Relaxed surfaces of TaTiO4 (Cmm2)

Miller indices refer to the conventional cell with roughly a = 6.6 Å, b = 6.7 Å, c = 14.9 Å. A slab's termination, or an adsorbate's site, needn't be the most stable one. Unless it was free, the lattice is the bulk crystal's, which may come from another functional.

A (010) slab (80 O, 20 Ta and 20 Ti atoms, net moment 0.4 μB), relaxed in PBEsol:
120
Lattice="6.6452 0 0 0 14.8906 0 0 0 27.9021" pbc="T T F"
O 0 2.953 7.54
O 0 5.986 7.558
O 0 8.955 7.582
O 0 11.957 7.602
O 0 14.821 7.594
Ta 0 1.43 8.695
O 2.054 1.418 8.718
O 4.592 1.418 8.718
Ta 0 4.469 8.719
O 2.021 4.514 8.69
O 4.624 4.514 8.69
Ta 0 7.483 8.747
O 2.001 10.392 8.755
O 4.644 10.392 8.755
Ta 0 10.49 8.774
Ti 0 13.366 8.756
O 2.036 13.393 8.837
O 4.609 13.393 8.837
O 2.036 7.466 8.859
O 4.61 7.466 8.859
Ti 3.323 3.064 8.952
Ti 3.323 5.981 9.178
Ti 3.323 9.008 9.245
Ta 3.323 14.8 9.194
Ti 3.323 11.758 9.265
O 0 2.972 10.129
O 0 0.029 10.189
O 0 5.938 10.155
O 0 8.92 10.203
O 0 11.896 10.205
O 3.323 2.93 10.764
O 3.323 6.001 11
O 3.323 14.883 11.027
O 3.323 8.721 11.056
O 3.323 12.192 11.058
Ti 0 3.067 12.124
Ti 0 5.928 12.128
Ta 3.323 10.469 12.113
O 1.343 1.445 12.196
O 5.302 1.445 12.196
O 1.353 4.546 12.163
O 5.292 4.546 12.163
Ti 0 8.916 12.189
O 1.347 10.392 12.179
O 5.298 10.392 12.179
Ti 0 11.857 12.21
Ta 0 14.863 12.194
Ta 3.323 1.662 12.347
Ta 3.323 4.307 12.306
O 1.335 7.441 12.331
O 5.31 7.441 12.331
O 1.325 13.403 12.314
O 5.32 13.403 12.314
Ta 3.323 7.375 12.571
Ti 3.323 13.356 12.579
O 3.323 8.994 13.633
O 3.323 0.083 13.69
O 3.323 5.832 13.736
O 3.323 11.81 13.667
O 3.323 2.977 13.855
O 0 2.977 14.047
O 0 0.083 14.212
O 0 5.832 14.166
O 0 11.81 14.235
O 0 8.994 14.269
Ta 0 7.375 15.331
Ti 0 13.356 15.323
Ta 0 1.662 15.555
Ta 0 4.307 15.596
O 1.988 7.441 15.571
O 4.657 7.441 15.571
O 1.998 13.403 15.588
O 4.647 13.403 15.588
O 1.98 1.445 15.706
O 4.666 1.445 15.706
O 1.969 4.546 15.739
O 4.676 4.546 15.739
Ti 3.323 8.916 15.713
O 1.976 10.392 15.723
O 4.669 10.392 15.723
Ti 3.323 11.857 15.692
Ta 3.323 14.863 15.708
Ti 3.323 3.067 15.778
Ti 3.323 5.928 15.774
Ta 0 10.469 15.789
O 0 8.721 16.846
O 0 12.192 16.844
O 0 6.001 16.902
O 0 14.883 16.875
O 0 2.93 17.138
O 3.323 0.029 17.713
O 3.323 5.938 17.747
O 3.323 8.92 17.699
O 3.323 11.896 17.697
O 3.323 2.972 17.773
Ti 0 11.758 18.637
Ti 0 5.981 18.724
Ti 0 9.008 18.657
Ta 0 14.8 18.708
Ti 0 3.064 18.95
O 1.287 7.466 19.043
O 5.358 7.466 19.043
O 1.321 10.392 19.147
O 5.324 10.392 19.147
Ta 3.323 10.49 19.128
O 1.286 13.393 19.065
Ti 3.323 13.366 19.146
O 5.359 13.393 19.065
O 1.269 1.418 19.184
Ta 3.323 1.43 19.207
O 5.376 1.418 19.184
O 1.302 4.514 19.212
Ta 3.323 4.469 19.183
O 5.344 4.514 19.212
Ta 3.323 7.483 19.155
O 3.323 5.986 20.344
O 3.323 8.955 20.32
O 3.323 11.957 20.3
O 3.323 14.821 20.309
O 3.323 2.953 20.362
